Relaxed structures from a DFT study of Al at the Σ13 (320)[001] symmetric tilt grain boundary in fcc Cu

They can include metastable forms and reference structures, such as a clean host or a free molecule. Learned potentials proposed many of the starting structures, and made any amorphous part.

A periodic cell (AlCu149), relaxed in r2SCAN with the first 24 atoms held:
150
Lattice="5.3635 6.4461 0 -5.3635 6.4461 0 0 0 25.2424" pbc="T T T"
Cu -1.787 2.502 0
Cu 1.788 2.502 0
Cu -3.575 6.273 0
Cu 0 6.273 0
Cu 3.576 6.273 0
Cu 0 8.948 0
Cu -1.787 4.928 1.133
Cu 1.788 4.928 1.133
Cu 0 11.374 1.133
Cu 0 1.008 1.271
Cu -1.787 7.453 1.271
Cu 1.788 7.454 1.271
Cu 0 3.432 1.736
Cu -1.787 9.878 1.736
Cu 1.788 9.878 1.736
Cu 0 3.432 23.506
Cu -1.787 9.878 23.506
Cu 1.788 9.878 23.506
Cu 0 1.008 23.971
Cu -1.787 7.453 23.971
Cu 1.788 7.454 23.971
Cu -1.787 4.928 24.109
Cu 1.788 4.928 24.109
Cu 0 11.374 24.109
Cu -3.576 5.952 2.45
Cu 0 5.952 2.45
Cu 3.576 5.953 2.45
Cu -3.576 8.451 2.714
Cu 0 8.451 2.714
Cu 3.576 8.451 2.714
Cu -1.787 4.428 3.437
Cu 1.788 4.428 3.437
Cu 0 10.874 3.438
Cu 0.001 0.51 3.813
Cu -1.788 6.956 3.813
Cu 1.788 6.956 3.813
Cu 0 2.96 4.28
Cu -1.788 9.406 4.28
Cu 1.788 9.406 4.28
Cu -3.575 5.441 4.881
Cu 0.001 5.442 4.881
Cu 3.576 5.442 4.881
Cu -3.576 7.938 5.257
Cu -0.001 7.938 5.256
Cu 3.576 7.938 5.256
Cu -1.786 3.949 5.854
Cu 1.788 3.948 5.854
Cu -0.001 10.395 5.854
Cu -1.788 6.436 6.305
Cu 1.788 6.438 6.306
Cu 0 12.881 6.306
Cu 0.001 2.477 6.759
Cu -1.789 8.924 6.759
Cu 1.788 8.924 6.756
Cu -3.575 4.934 7.355
Cu 0.003 4.936 7.353
Cu 3.573 4.936 7.353
Cu -3.576 7.429 7.731
Cu -0.003 7.43 7.731
Cu 3.577 7.43 7.731
Cu -1.785 3.467 8.329
Cu 1.788 3.464 8.333
Cu -0.002 9.914 8.329
Cu -1.786 5.915 8.8
Cu 1.788 5.917 8.8
Cu -0.001 12.361 8.8
Cu 0.002 1.996 9.178
Cu -1.789 8.443 9.178
Cu 1.788 8.441 9.169
Cu -3.575 4.422 9.895
Cu 0.007 4.424 9.894
Cu 3.57 4.425 9.894
Cu -3.575 6.925 10.163
Cu 0.001 6.921 10.165
Cu 3.575 6.921 10.165
Cu -1.775 2.994 10.864
Cu 1.788 2.998 10.888
Cu -0.013 9.441 10.864
Cu -1.775 5.425 11.345
Cu 1.788 5.425 11.348
Cu -0.012 11.871 11.346
Cu 0 1.499 11.487
Cu -1.788 7.945 11.488
Cu 1.787 7.955 11.484
Cu 0.007 3.924 12.622
Cu -3.575 6.612 12.622
Cu 0.006 6.611 12.622
Cu 3.57 6.612 12.622
Cu -1.795 10.371 12.622
Al 1.788 10.382 12.622
Cu 0.001 1.499 13.756
Cu -1.788 7.945 13.757
Cu 1.788 7.956 13.76
Cu -1.775 5.425 13.898
Cu 1.788 5.425 13.895
Cu -0.012 11.872 13.898
Cu -1.775 2.994 14.38
Cu 1.789 2.998 14.356
Cu -0.013 9.441 14.38
Cu -3.575 6.924 15.08
Cu 0.002 6.92 15.079
Cu 3.575 6.921 15.078
Cu -3.575 4.422 15.348
Cu 0.007 4.424 15.349
Cu 3.569 4.425 15.35
Cu 0.002 1.996 16.066
Cu -1.789 8.442 16.066
Cu 1.788 8.44 16.075
Cu -1.786 5.914 16.444
Cu 1.788 5.916 16.444
Cu -0.001 12.361 16.444
Cu -1.785 3.467 16.914
Cu 1.788 3.463 16.911
Cu -0.003 9.913 16.914
Cu -3.575 7.428 17.513
Cu -0.002 7.429 17.513
Cu 3.578 7.43 17.513
Cu -3.576 4.933 17.888
Cu 0.002 4.935 17.889
Cu 3.573 4.936 17.89
Cu 0.001 2.477 18.485
Cu -1.788 8.923 18.485
Cu 1.788 8.924 18.487
Cu -1.788 6.435 18.938
Cu 1.788 6.438 18.937
Cu 0 12.881 18.938
Cu -1.787 3.948 19.388
Cu 1.788 3.948 19.389
Cu -0.001 10.395 19.389
Cu -3.575 7.938 19.986
Cu 0 7.938 19.987
Cu 3.577 7.938 19.987
Cu -3.576 5.441 20.361
Cu 0.001 5.442 20.361
Cu 3.575 5.442 20.362
Cu 0.001 2.96 20.962
Cu -1.788 9.406 20.962
Cu 1.788 9.406 20.962
Cu 0 0.511 21.43
Cu -1.788 6.956 21.429
Cu 1.788 6.957 21.429
Cu -1.787 4.428 21.805
Cu 1.788 4.428 21.805
Cu 0 10.875 21.805
Cu -3.575 8.451 22.529
Cu 0.001 8.451 22.528
Cu 3.576 8.451 22.528
Cu -3.575 5.952 22.792
Cu 0 5.953 22.793
Cu 3.575 5.953 22.793

A periodic cell (AlCu149), relaxed in r2SCAN with the first 24 atoms held:
150
Lattice="5.3635 6.4461 0 -5.3635 6.4461 0 0 0 25.2424" pbc="T T T"
Cu -1.787 2.502 0
Cu 1.788 2.502 0
Cu -3.575 6.273 0
Cu 0 6.273 0
Cu 3.576 6.273 0
Cu 0 8.948 0
Cu -1.787 4.928 1.133
Cu 1.788 4.928 1.133
Cu 0 11.374 1.133
Cu 0 1.008 1.271
Cu -1.787 7.453 1.271
Cu 1.788 7.454 1.271
Cu 0 3.432 1.736
Cu -1.787 9.878 1.736
Cu 1.788 9.878 1.736
Cu 0 3.432 23.506
Cu -1.787 9.878 23.506
Cu 1.788 9.878 23.506
Cu 0 1.008 23.971
Cu -1.787 7.453 23.971
Cu 1.788 7.454 23.971
Cu -1.787 4.928 24.109
Cu 1.788 4.928 24.109
Cu 0 11.374 24.109
Cu -3.575 5.95 2.449
Cu 0 5.951 2.449
Cu 3.575 5.951 2.45
Cu -3.575 8.449 2.713
Cu 0 8.45 2.714
Cu 3.575 8.449 2.714
Cu -1.787 4.425 3.437
Cu 1.787 4.425 3.437
Cu 0.001 10.872 3.437
Cu 0 0.506 3.811
Cu -1.787 6.953 3.811
Cu 1.787 6.953 3.812
Cu 0 2.955 4.279
Cu -1.788 9.402 4.28
Cu 1.788 9.402 4.281
Cu -3.573 5.437 4.88
Cu 0.001 5.436 4.88
Cu 3.575 5.436 4.88
Cu -3.576 7.931 5.254
Cu 0 7.934 5.256
Cu 3.575 7.931 5.255
Cu -1.785 3.94 5.855
Cu 1.786 3.94 5.854
Cu 0 10.389 5.854
Cu -1.785 6.43 6.303
Cu 1.785 6.43 6.304
Cu 0 12.875 6.301
Cu 0 2.466 6.757
Cu -1.788 8.916 6.757
Cu 1.788 8.915 6.758
Cu -3.57 4.927 7.351
Cu 0 4.923 7.354
Cu 3.57 4.927 7.351
Cu -3.574 7.42 7.729
Cu -0.001 7.42 7.732
Cu 3.574 7.42 7.729
Cu -1.785 3.454 8.333
Cu 1.786 3.454 8.332
Cu 0 9.903 8.323
Cu -1.784 5.905 8.798
Cu 1.784 5.906 8.799
Cu 0 12.354 8.789
Cu 0.001 1.99 9.176
Cu -1.787 8.433 9.176
Cu 1.786 8.433 9.176
Cu -3.566 4.41 9.892
Cu 0.001 4.411 9.905
Cu 3.566 4.411 9.892
Cu -3.569 6.918 10.164
Cu 0 6.91 10.168
Cu 3.569 6.919 10.164
Cu -1.791 2.992 10.887
Cu 1.791 2.992 10.886
Cu -0.001 9.426 10.872
Cu -1.784 5.417 11.353
Cu 1.784 5.417 11.353
Al -0.001 11.858 11.364
Cu 0 1.512 11.49
Cu -1.786 7.944 11.489
Cu 1.785 7.944 11.489
Cu 0 3.927 12.626
Cu -3.561 6.616 12.635
Cu 0 6.606 12.624
Cu 3.562 6.618 12.635
Cu -1.797 10.365 12.634
Cu 1.795 10.364 12.635
Cu 0.001 1.508 13.761
Cu -1.779 7.955 13.761
Cu 1.779 7.956 13.76
Cu -1.782 5.425 13.902
Cu 1.782 5.426 13.903
Cu -0.001 11.881 13.916
Cu -1.787 2.999 14.362
Cu 1.79 2.999 14.363
Cu 0 9.453 14.377
Cu -3.568 6.93 15.085
Cu 0 6.924 15.08
Cu 3.569 6.93 15.085
Cu -3.57 4.432 15.347
Cu 0 4.424 15.348
Cu 3.57 4.432 15.347
Cu 0.001 2 16.068
Cu -1.785 8.452 16.068
Cu 1.786 8.452 16.068
Cu -1.784 5.923 16.448
Cu 1.784 5.923 16.448
Cu 0 12.372 16.448
Cu -1.787 3.471 16.91
Cu 1.787 3.471 16.91
Cu 0 9.923 16.911
Cu -3.574 7.437 17.515
Cu 0.001 7.439 17.513
Cu 3.575 7.437 17.515
Cu -3.574 4.941 17.887
Cu 0 4.94 17.889
Cu 3.574 4.941 17.887
Cu 0 2.483 18.485
Cu -1.787 8.93 18.486
Cu 1.788 8.931 18.485
Cu -1.786 6.442 18.939
Cu 1.787 6.442 18.939
Cu 0 12.888 18.939
Cu -1.788 3.953 19.387
Cu 1.788 3.953 19.388
Cu 0 10.4 19.388
Cu -3.574 7.942 19.987
Cu 0.001 7.942 19.988
Cu 3.576 7.942 19.987
Cu -3.575 5.445 20.36
Cu 0 5.445 20.362
Cu 3.575 5.446 20.361
Cu 0.001 2.962 20.962
Cu -1.787 9.409 20.962
Cu 1.788 9.409 20.962
Cu 0 0.513 21.43
Cu -1.788 6.959 21.43
Cu 1.788 6.959 21.431
Cu -1.787 4.43 21.804
Cu 1.788 4.43 21.805
Cu 0 10.877 21.804
Cu -3.575 8.452 22.529
Cu 0 8.452 22.529
Cu 3.576 8.452 22.529
Cu -3.576 5.953 22.793
Cu 0 5.954 22.793
Cu 3.576 5.954 22.793

A periodic cell (AlCu149), relaxed in r2SCAN with the first 24 atoms held:
150
Lattice="5.3635 6.4461 0 -5.3635 6.4461 0 0 0 25.2424" pbc="T T T"
Cu -1.787 2.502 0
Cu 1.788 2.502 0
Cu -3.575 6.273 0
Cu 0 6.273 0
Cu 3.576 6.273 0
Cu 0 8.948 0
Cu -1.787 4.928 1.133
Cu 1.788 4.928 1.133
Cu 0 11.374 1.133
Cu 0 1.008 1.271
Cu -1.787 7.453 1.271
Cu 1.788 7.454 1.271
Cu 0 3.432 1.736
Cu -1.787 9.878 1.736
Cu 1.788 9.878 1.736
Cu 0 3.432 23.506
Cu -1.787 9.878 23.506
Cu 1.788 9.878 23.506
Cu 0 1.008 23.971
Cu -1.787 7.453 23.971
Cu 1.788 7.454 23.971
Cu -1.787 4.928 24.109
Cu 1.788 4.928 24.109
Cu 0 11.374 24.109
Cu -3.576 5.95 2.451
Cu 0 5.952 2.45
Cu 3.576 5.951 2.451
Cu -3.575 8.449 2.714
Cu 0 8.45 2.715
Cu 3.575 8.449 2.714
Cu -1.787 4.426 3.438
Cu 1.787 4.426 3.438
Cu 0 10.871 3.438
Cu 0 0.507 3.813
Cu -1.788 6.954 3.814
Cu 1.788 6.954 3.814
Cu 0 2.956 4.279
Cu -1.789 9.403 4.282
Cu 1.788 9.403 4.283
Cu -3.574 5.437 4.882
Cu 0.001 5.439 4.882
Cu 3.576 5.437 4.882
Cu -3.577 7.933 5.258
Cu -0.001 7.934 5.258
Cu 3.576 7.934 5.258
Cu -1.785 3.944 5.855
Cu 1.785 3.944 5.854
Cu 0.001 10.389 5.857
Cu -1.789 6.431 6.308
Cu 1.788 6.431 6.308
Cu 0 12.873 6.303
Cu 0 2.472 6.759
Cu -1.789 8.918 6.761
Cu 1.789 8.918 6.76
Cu -3.571 4.925 7.357
Cu 0 4.931 7.357
Cu 3.572 4.925 7.357
Cu -3.58 7.422 7.73
Cu -0.001 7.422 7.731
Cu 3.579 7.421 7.73
Cu -1.785 3.461 8.334
Cu 1.785 3.461 8.333
Cu 0 9.902 8.341
Cu -1.79 5.911 8.805
Cu 1.789 5.911 8.806
Cu 0 12.349 8.79
Cu 0 1.992 9.18
Cu -1.799 8.433 9.176
Cu 1.799 8.433 9.176
Cu -3.575 4.411 9.906
Cu 0 4.426 9.896
Cu 3.575 4.412 9.906
Cu -3.592 6.904 10.163
Cu -0.001 6.922 10.17
Cu 3.592 6.904 10.163
Cu -1.771 2.996 10.881
Cu 1.77 2.997 10.88
Al -0.001 9.417 10.992
Cu -1.784 5.416 11.353
Cu 1.783 5.417 11.353
Cu 0 11.866 11.357
Cu 0 1.493 11.493
Cu -1.835 7.92 11.486
Cu 1.832 7.921 11.485
Cu 0 3.935 12.625
Cu -3.582 6.588 12.631
Cu 0 6.635 12.618
Cu 3.582 6.59 12.631
Cu -1.82 10.381 12.644
Cu 1.818 10.38 12.644
Cu 0.001 1.501 13.759
Cu -1.798 7.961 13.756
Cu 1.798 7.962 13.756
Cu -1.775 5.437 13.898
Cu 1.774 5.438 13.898
Cu 0 11.872 13.909
Cu -1.776 3.009 14.365
Cu 1.778 3.01 14.365
Cu 0 9.452 14.356
Cu -3.575 6.928 15.079
Cu 0 6.937 15.075
Cu 3.576 6.929 15.079
Cu -3.569 4.432 15.342
Cu 3.568 4.433 15.342
Cu 0 4.437 15.351
Cu 0.001 2.007 16.064
Cu -1.788 8.456 16.063
Cu 1.789 8.456 16.062
Cu -1.785 5.928 16.444
Cu 1.786 5.929 16.444
Cu 0 12.37 16.443
Cu -1.786 3.476 16.911
Cu 1.786 3.476 16.911
Cu 0 9.923 16.903
Cu -3.575 7.44 17.509
Cu 0 7.442 17.51
Cu 3.576 7.44 17.509
Cu -3.575 4.943 17.884
Cu 0 4.945 17.888
Cu 3.574 4.943 17.885
Cu 0 2.485 18.484
Cu -1.787 8.932 18.482
Cu 1.787 8.932 18.482
Cu -1.788 6.444 18.936
Cu 1.788 6.444 18.936
Cu 0 12.89 18.934
Cu -1.788 3.955 19.386
Cu 1.788 3.955 19.387
Cu 0 10.401 19.384
Cu -3.574 7.943 19.985
Cu 0 7.943 19.985
Cu 3.576 7.943 19.984
Cu -3.576 5.447 20.359
Cu 0 5.447 20.361
Cu 3.576 5.447 20.359
Cu 0 2.963 20.961
Cu -1.787 9.41 20.96
Cu 1.788 9.41 20.96
Cu 0 0.514 21.428
Cu -1.788 6.96 21.429
Cu 1.788 6.96 21.429
Cu -1.788 4.431 21.803
Cu 1.788 4.431 21.804
Cu 0 10.877 21.803
Cu -3.575 8.453 22.528
Cu 0 8.453 22.527
Cu 3.576 8.453 22.527
Cu -3.576 5.954 22.792
Cu 0 5.954 22.793
Cu 3.576 5.954 22.792

A periodic cell (AlCu149), relaxed in r2SCAN with the first 24 atoms held:
150
Lattice="5.3635 6.4461 0 -5.3635 6.4461 0 0 0 25.2424" pbc="T T T"
Cu -1.787 2.502 0
Cu 1.788 2.502 0
Cu -3.575 6.273 0
Cu 0 6.273 0
Cu 3.576 6.273 0
Cu 0 8.948 0
Cu -1.787 4.928 1.133
Cu 1.788 4.928 1.133
Cu 0 11.374 1.133
Cu 0 1.008 1.271
Cu -1.787 7.453 1.271
Cu 1.788 7.454 1.271
Cu 0 3.432 1.736
Cu -1.787 9.878 1.736
Cu 1.788 9.878 1.736
Cu 0 3.432 23.506
Cu -1.787 9.878 23.506
Cu 1.788 9.878 23.506
Cu 0 1.008 23.971
Cu -1.787 7.453 23.971
Cu 1.788 7.454 23.971
Cu -1.787 4.928 24.109
Cu 1.788 4.928 24.109
Cu 0 11.374 24.109
Cu 0 5.951 2.449
Cu 3.575 5.951 2.45
Cu -3.576 5.949 2.45
Cu -3.576 8.449 2.713
Cu 0 8.449 2.715
Cu 3.576 8.45 2.715
Cu -1.787 4.424 3.438
Cu 1.788 4.424 3.437
Cu -0.002 10.87 3.438
Cu 0 0.506 3.812
Cu -1.788 6.952 3.812
Cu 1.788 6.953 3.813
Cu 0.001 2.954 4.282
Cu -1.79 9.401 4.281
Cu 1.787 9.402 4.282
Cu -3.575 5.434 4.881
Cu 0.003 5.437 4.88
Cu 3.574 5.437 4.88
Cu -3.576 7.928 5.255
Cu -0.002 7.931 5.257
Cu 3.576 7.931 5.257
Cu -1.784 3.941 5.857
Cu 1.788 3.94 5.854
Cu -0.003 10.387 5.856
Cu -1.787 6.425 6.306
Cu 1.787 6.429 6.308
Cu -0.001 12.871 6.306
Cu 0.002 2.467 6.759
Cu -1.79 8.914 6.758
Cu 1.787 8.913 6.754
Cu -3.576 4.922 7.358
Cu 0.003 4.925 7.355
Cu 3.572 4.926 7.354
Cu -3.576 7.423 7.728
Cu -0.005 7.42 7.732
Cu 3.578 7.42 7.732
Cu -1.779 3.452 8.338
Cu 1.788 3.458 8.334
Cu -0.01 9.899 8.336
Cu -1.781 5.912 8.802
Cu 1.787 5.911 8.803
Cu -0.008 12.358 8.803
Cu 0.005 1.993 9.184
Cu -1.793 8.44 9.184
Cu 1.786 8.428 9.169
Al -3.577 4.403 9.947
Cu 0.011 4.425 9.902
Cu 3.564 4.426 9.902
Cu -3.576 6.922 10.164
Cu 0 6.929 10.173
Cu 3.573 6.93 10.172
Cu -1.753 2.993 10.922
Cu 1.787 3.007 10.891
Cu -0.038 9.44 10.92
Cu -1.76 5.424 11.368
Cu 1.787 5.44 11.355
Cu -0.031 11.871 11.369
Cu 0.019 1.49 11.493
Cu -1.808 7.936 11.494
Cu 1.785 7.974 11.487
Cu 0.02 3.937 12.636
Cu -3.576 6.585 12.63
Cu 0.008 6.63 12.629
Cu 3.566 6.633 12.628
Cu -1.809 10.383 12.636
Cu 1.785 10.382 12.648
Cu 0.007 1.508 13.758
Cu -1.794 7.954 13.759
Cu 1.787 7.968 13.76
Cu -1.773 5.433 13.905
Cu 1.788 5.438 13.902
Cu -0.016 11.879 13.905
Cu -1.779 3.009 14.357
Cu 1.789 3.009 14.371
Cu -0.009 9.455 14.358
Cu -3.576 6.926 15.078
Cu 0.001 6.935 15.079
Cu 3.575 6.936 15.079
Cu -3.576 4.431 15.337
Cu 0.005 4.435 15.351
Cu 3.57 4.435 15.352
Cu 0.002 2.009 16.064
Cu -1.789 8.454 16.065
Cu 1.788 8.457 16.065
Cu -1.787 5.926 16.443
Cu 1.788 5.93 16.446
Cu -0.002 12.373 16.444
Cu -1.788 3.477 16.906
Cu 1.788 3.476 16.915
Cu -0.001 9.923 16.906
Cu -3.576 7.44 17.51
Cu 0 7.441 17.512
Cu 3.576 7.441 17.511
Cu -3.577 4.943 17.883
Cu 0 4.944 17.887
Cu 3.575 4.945 17.888
Cu 0 2.486 18.484
Cu -1.787 8.932 18.485
Cu 1.788 8.932 18.483
Cu -1.788 6.444 18.936
Cu 1.788 6.444 18.937
Cu 0 12.89 18.936
Cu -1.789 3.955 19.385
Cu 1.788 3.956 19.388
Cu 0 10.402 19.385
Cu -3.575 7.944 19.985
Cu 0.001 7.943 19.986
Cu 3.576 7.943 19.986
Cu -3.576 5.447 20.359
Cu 0 5.447 20.36
Cu 3.576 5.447 20.361
Cu 0 2.964 20.961
Cu -1.787 9.41 20.961
Cu 1.788 9.41 20.96
Cu 0 0.514 21.429
Cu -1.788 6.96 21.429
Cu 1.788 6.96 21.43
Cu -1.788 4.431 21.803
Cu 1.788 4.431 21.804
Cu 0.001 10.878 21.803
Cu -3.575 8.453 22.528
Cu 0 8.453 22.528
Cu 3.576 8.453 22.527
Cu -3.576 5.954 22.792
Cu -0.001 5.954 22.793
Cu 3.576 5.954 22.793

A periodic cell (AlCu149), relaxed in r2SCAN with the first 24 atoms held:
150
Lattice="5.3635 6.4461 0 -5.3635 6.4461 0 0 0 25.2424" pbc="T T T"
Cu -1.787 2.502 0
Cu 1.788 2.502 0
Cu -3.575 6.273 0
Cu 0 6.273 0
Cu 3.576 6.273 0
Cu 0 8.948 0
Cu -1.787 4.928 1.133
Cu 1.788 4.928 1.133
Cu 0 11.374 1.133
Cu 0 1.008 1.271
Cu -1.787 7.453 1.271
Cu 1.788 7.454 1.271
Cu 0 3.432 1.736
Cu -1.787 9.878 1.736
Cu 1.788 9.878 1.736
Cu 0 3.432 23.506
Cu -1.787 9.878 23.506
Cu 1.788 9.878 23.506
Cu 0 1.008 23.971
Cu -1.787 7.453 23.971
Cu 1.788 7.454 23.971
Cu -1.787 4.928 24.109
Cu 1.788 4.928 24.109
Cu 0 11.374 24.109
Cu -3.576 5.951 2.449
Cu 3.577 5.951 2.45
Cu 0 5.952 2.45
Cu -3.576 8.451 2.713
Cu 0 8.45 2.711
Cu 3.576 8.45 2.713
Cu -1.788 4.428 3.438
Cu 1.789 4.428 3.438
Cu 0 10.87 3.437
Cu 0 0.508 3.811
Cu -1.79 6.955 3.811
Cu 1.79 6.955 3.811
Cu 0 2.96 4.279
Cu -1.79 9.403 4.28
Cu 1.789 9.403 4.28
Cu -3.578 5.437 4.88
Cu 0.001 5.44 4.882
Cu 3.58 5.437 4.881
Cu 0 7.934 5.248
Cu -3.58 7.936 5.255
Cu 3.579 7.936 5.254
Cu -1.788 3.946 5.856
Cu 1.788 3.946 5.856
Cu 0.001 10.384 5.855
Cu -1.795 6.433 6.3
Cu 1.795 6.433 6.3
Cu 0 12.876 6.305
Cu 0 2.474 6.758
Cu -1.791 8.917 6.757
Cu 1.791 8.917 6.756
Cu -3.582 4.925 7.354
Cu 0 4.935 7.352
Cu 3.582 4.925 7.355
Cu -3.582 7.425 7.731
Cu -0.001 7.428 7.717
Cu 3.581 7.424 7.731
Cu -1.784 3.466 8.33
Cu 1.784 3.466 8.331
Cu 0.001 9.906 8.342
Cu -1.802 5.913 8.795
Cu 1.802 5.912 8.795
Cu 0 12.355 8.804
Cu -0.001 1.996 9.18
Cu -1.803 8.448 9.179
Cu 1.803 8.448 9.179
Cu -3.576 4.424 9.909
Cu -0.001 4.421 9.901
Cu 3.577 4.423 9.91
Cu -3.585 6.924 10.174
Al -0.001 6.932 10.172
Cu 3.584 6.922 10.174
Cu -1.782 3.007 10.878
Cu 1.781 3.007 10.879
Cu 0 9.455 10.914
Cu -1.792 5.424 11.363
Cu 1.79 5.424 11.362
Cu 0 11.876 11.357
Cu -0.001 1.512 11.495
Cu -1.808 7.964 11.504
Cu 1.807 7.964 11.504
Cu -0.002 3.925 12.635
Cu -3.58 6.603 12.632
Cu 0 6.616 12.643
Cu 3.58 6.602 12.632
Cu -1.791 10.376 12.632
Cu 1.791 10.375 12.632
Cu 0 1.501 13.762
Cu -1.793 7.945 13.772
Cu 1.794 7.945 13.772
Cu -1.79 5.424 13.904
Cu 1.789 5.424 13.904
Cu 0 11.865 13.902
Cu -1.785 3 14.365
Cu 1.786 3 14.365
Cu 0.001 9.44 14.361
Cu -3.579 6.923 15.084
Cu 0 6.925 15.089
Cu 3.58 6.922 15.084
Cu -3.576 4.423 15.346
Cu 0 4.428 15.345
Cu 3.577 4.423 15.345
Cu 0.001 2.003 16.068
Cu -1.789 8.448 16.073
Cu 1.79 8.447 16.073
Cu -1.79 5.92 16.446
Cu 1.79 5.921 16.446
Cu 0.001 12.364 16.446
Cu -1.787 3.471 16.911
Cu 1.787 3.472 16.91
Cu 0 9.915 16.91
Cu -3.577 7.435 17.515
Cu 0 7.434 17.518
Cu 3.578 7.434 17.514
Cu -3.576 4.937 17.888
Cu 0 4.939 17.887
Cu 3.576 4.938 17.888
Cu 0.001 2.482 18.486
Cu -1.788 8.927 18.488
Cu 1.789 8.927 18.488
Cu -1.789 6.439 18.939
Cu 1.789 6.439 18.938
Cu 0 12.885 18.938
Cu -1.787 3.951 19.387
Cu 1.788 3.951 19.387
Cu 0 10.396 19.388
Cu -3.576 7.94 19.988
Cu 0.001 7.94 19.988
Cu 3.577 7.94 19.987
Cu -3.576 5.443 20.362
Cu 0 5.444 20.361
Cu 3.576 5.443 20.361
Cu 0 2.962 20.963
Cu -1.788 9.407 20.963
Cu 1.789 9.407 20.963
Cu 0 0.511 21.43
Cu -1.788 6.958 21.43
Cu 1.788 6.957 21.43
Cu -1.787 4.43 21.804
Cu 1.788 4.43 21.804
Cu 0 10.875 21.805
Cu -3.575 8.452 22.53
Cu 0.001 8.451 22.529
Cu 3.576 8.451 22.528
Cu -3.576 5.953 22.793
Cu 0 5.953 22.793
Cu 3.576 5.953 22.793

A periodic cell (AlCu149), relaxed in r2SCAN with the first 24 atoms held:
150
Lattice="5.3635 6.4461 0 -5.3635 6.4461 0 0 0 25.2424" pbc="T T T"
Cu -1.787 2.502 0
Cu 1.788 2.502 0
Cu -3.575 6.273 0
Cu 0 6.273 0
Cu 3.576 6.273 0
Cu 0 8.948 0
Cu -1.787 4.928 1.133
Cu 1.788 4.928 1.133
Cu 0 11.374 1.133
Cu 0 1.008 1.271
Cu -1.787 7.453 1.271
Cu 1.788 7.454 1.271
Cu 0 3.432 1.736
Cu -1.787 9.878 1.736
Cu 1.788 9.878 1.736
Cu 0 3.432 23.506
Cu -1.787 9.878 23.506
Cu 1.788 9.878 23.506
Cu 0 1.008 23.971
Cu -1.787 7.453 23.971
Cu 1.788 7.454 23.971
Cu -1.787 4.928 24.109
Cu 1.788 4.928 24.109
Cu 0 11.374 24.109
Cu -3.576 5.952 2.449
Cu 0 5.952 2.45
Cu 3.576 5.951 2.45
Cu -3.576 8.451 2.713
Cu 0 8.451 2.714
Cu 3.576 8.45 2.713
Cu -1.787 4.427 3.438
Cu 1.788 4.427 3.438
Cu 0 10.872 3.438
Cu 0 0.509 3.811
Cu -1.788 6.955 3.812
Cu 1.789 6.955 3.812
Cu 0 2.959 4.28
Cu -1.789 9.405 4.28
Cu 1.788 9.405 4.28
Cu -3.575 5.44 4.88
Cu 0.001 5.441 4.882
Cu 3.578 5.44 4.881
Cu -3.577 7.937 5.255
Cu 0 7.936 5.253
Cu 3.577 7.937 5.255
Cu -1.787 3.948 5.856
Cu 1.788 3.948 5.856
Cu 0.001 10.391 5.856
Cu -1.79 6.435 6.305
Cu 1.791 6.435 6.305
Cu 0.001 12.881 6.303
Cu 0 2.479 6.757
Cu -1.789 8.921 6.756
Cu 1.789 8.922 6.755
Cu -3.577 4.93 7.354
Cu 0.001 4.938 7.357
Cu 3.579 4.93 7.354
Cu -3.581 7.429 7.728
Cu 0 7.429 7.724
Cu 3.581 7.43 7.728
Cu -1.785 3.468 8.332
Cu 1.786 3.468 8.333
Cu 0.001 9.902 8.338
Cu -1.795 5.916 8.797
Cu 1.796 5.916 8.797
Cu 0.001 12.353 8.793
Cu 0 1.999 9.178
Cu -1.796 8.439 9.171
Cu 1.798 8.44 9.171
Cu -3.581 4.411 9.899
Cu 0 4.433 9.896
Cu 3.582 4.41 9.901
Cu -3.589 6.912 10.16
Cu 0.001 6.931 10.151
Cu 3.59 6.911 10.16
Cu -1.776 2.998 10.871
Cu 1.776 2.998 10.873
Cu 0.001 9.427 10.9
Cu -1.803 5.417 11.342
Cu 1.803 5.416 11.342
Cu 0.001 11.853 11.347
Cu 0 1.495 11.488
Cu -1.814 7.947 11.479
Cu 1.816 7.947 11.479
Cu -0.002 3.923 12.622
Cu -3.588 6.594 12.622
Al 0.001 6.618 12.622
Cu 3.59 6.592 12.622
Cu -1.799 10.363 12.622
Cu 1.801 10.362 12.622
Cu 0 1.496 13.756
Cu -1.814 7.948 13.764
Cu 1.816 7.947 13.764
Cu -1.803 5.417 13.902
Cu 1.803 5.416 13.903
Cu 0.001 11.853 13.897
Cu 0.002 9.427 14.345
Cu -1.776 2.998 14.372
Cu 1.777 2.998 14.372
Cu -3.589 6.912 15.084
Cu 0.001 6.931 15.092
Cu 3.59 6.911 15.084
Cu -3.581 4.411 15.344
Cu 0 4.433 15.348
Cu 3.582 4.41 15.344
Cu 0 1.998 16.066
Cu -1.796 8.439 16.073
Cu 1.798 8.439 16.072
Cu -1.795 5.916 16.448
Cu 1.796 5.916 16.447
Cu 0.001 12.353 16.451
Cu -1.785 3.468 16.912
Cu 1.786 3.468 16.911
Cu 0.001 9.901 16.906
Cu -3.58 7.429 17.516
Cu 0.001 7.429 17.519
Cu 3.581 7.429 17.515
Cu -3.578 4.93 17.889
Cu 0 4.938 17.886
Cu 3.578 4.93 17.889
Cu 0.001 2.479 18.486
Cu -1.789 8.921 18.488
Cu 1.79 8.921 18.488
Cu -1.79 6.435 18.938
Cu 1.791 6.435 18.938
Cu 0 12.881 18.94
Cu -1.787 3.948 19.387
Cu 1.787 3.949 19.387
Cu 0 10.391 19.387
Cu -3.576 7.937 19.989
Cu 0.001 7.936 19.99
Cu 3.578 7.937 19.988
Cu -3.576 5.44 20.362
Cu 0 5.442 20.36
Cu 3.577 5.44 20.362
Cu 0.001 2.96 20.963
Cu -1.788 9.405 20.963
Cu 1.789 9.405 20.963
Cu 0 0.51 21.431
Cu -1.788 6.956 21.431
Cu 1.789 6.955 21.43
Cu -1.787 4.428 21.804
Cu 1.788 4.428 21.804
Cu 0 10.873 21.804
Cu -3.575 8.451 22.53
Cu 0.001 8.451 22.529
Cu 3.576 8.45 22.528
Cu -3.576 5.952 22.793
Cu 0 5.952 22.793
Cu 3.576 5.952 22.793
